Relaxed crystal structures

LaRh3Si2 (P6/mmm), relaxed in r2SCAN:
{"group": "P6/mmm", "cell": {"a": 5.63, "c": 3.629}, "sites": [["La", "1a", 0, 0, 0], ["Rh", "3g", 0.5, 0, 0.5], ["Si", "2c", "1/3", "2/3", 0]]}

LaReRh2Si2 (Cmmm), relaxed in r2SCAN:
{"group": "Cmmm", "cell": {"a": 5.621, "b": 10.182, "c": 3.538}, "sites": [["La", "2a", 0, 0, 0], ["Re", "2c", 0.5, 0, 0.5], ["Rh", "4f", 0.25, 0.25, 0.5], ["Si", "4i", 0, 0.3304, 0]]}

LaOsRh2Si2 (Cmmm), relaxed in r2SCAN:
{"group": "Cmmm", "cell": {"a": 5.61, "b": 9.963, "c": 3.578}, "sites": [["La", "2a", 0, 0, 0], ["Os", "2c", 0.5, 0, 0.5], ["Rh", "4f", 0.25, 0.25, 0.5], ["Si", "4i", 0, 0.3334, 0]]}

LaRh3ZnSi (P-6m2), relaxed in r2SCAN:
{"group": "P-6m2", "cell": {"a": 5.637, "c": 3.687}, "sites": [["La", "1a", 0, 0, 0], ["Rh", "3k", 0.4957, 0.5043, 0.5], ["Si", "1c", "1/3", "2/3", 0], ["Zn", "1e", "2/3", "1/3", 0]]}

LaRh3CuSi (P-6m2), relaxed in r2SCAN:
{"group": "P-6m2", "cell": {"a": 5.549, "c": 3.732}, "sites": [["La", "1a", 0, 0, 0], ["Rh", "3k", 0.4975, 0.5025, 0.5], ["Si", "1c", "1/3", "2/3", 0], ["Cu", "1e", "2/3", "1/3", 0]]}

LaRh3CuP (P-6m2), relaxed in r2SCAN:
{"group": "P-6m2", "cell": {"a": 5.552, "c": 3.673}, "sites": [["La", "1a", 0, 0, 0], ["Rh", "3k", 0.4964, 0.5036, 0.5], ["P", "1c", "1/3", "2/3", 0], ["Cu", "1e", "2/3", "1/3", 0]]}

LaMgRh3Si (P-6m2), relaxed in r2SCAN:
{"group": "P-6m2", "cell": {"a": 5.705, "c": 3.72}, "sites": [["La", "1a", 0, 0, 0], ["Rh", "3k", 0.4925, 0.5075, 0.5], ["Si", "1c", "1/3", "2/3", 0], ["Mg", "1e", "2/3", "1/3", 0]]}

LaRh3ZnSi (P-6m2), relaxed in PBEsol:
{"group": "P-6m2", "cell": {"a": 5.572, "c": 3.696}, "sites": [["La", "1a", 0, 0, 0], ["Rh", "3k", 0.4964, 0.5036, 0.5], ["Si", "1c", "1/3", "2/3", 0], ["Zn", "1e", "2/3", "1/3", 0]]}

LaRh3Ga2 (P6/mmm), relaxed in PBEsol:
{"group": "P6/mmm", "cell": {"a": 5.592, "c": 3.797}, "sites": [["La", "1a", 0, 0, 0], ["Rh", "3g", 0.5, 0, 0.5], ["Ga", "2c", "1/3", "2/3", 0]]}

LaRh2Ga2 (P4/nmm), relaxed in r2SCAN:
{"group": "P4/nmm", "origin": 2, "cell": {"a": 4.337, "c": 10.009}, "sites": [["La", "2c", 0.25, 0.25, 0.2604], ["Ga", "2a", 0.75, 0.25, 0], ["Rh", "2b", 0.75, 0.25, 0.5], ["Rh", "2c", 0.25, 0.25, 0.8733], ["Ga", "2c", 0.25, 0.25, 0.6223]]}

LaTcRh2Ga2 (Cmmm), relaxed in r2SCAN:
{"group": "Cmmm", "cell": {"a": 5.63, "b": 9.733, "c": 3.902}, "sites": [["La", "2a", 0, 0, 0], ["Tc", "2c", 0.5, 0, 0.5], ["Rh", "4f", 0.25, 0.25, 0.5], ["Ga", "4i", 0, 0.3304, 0]]}
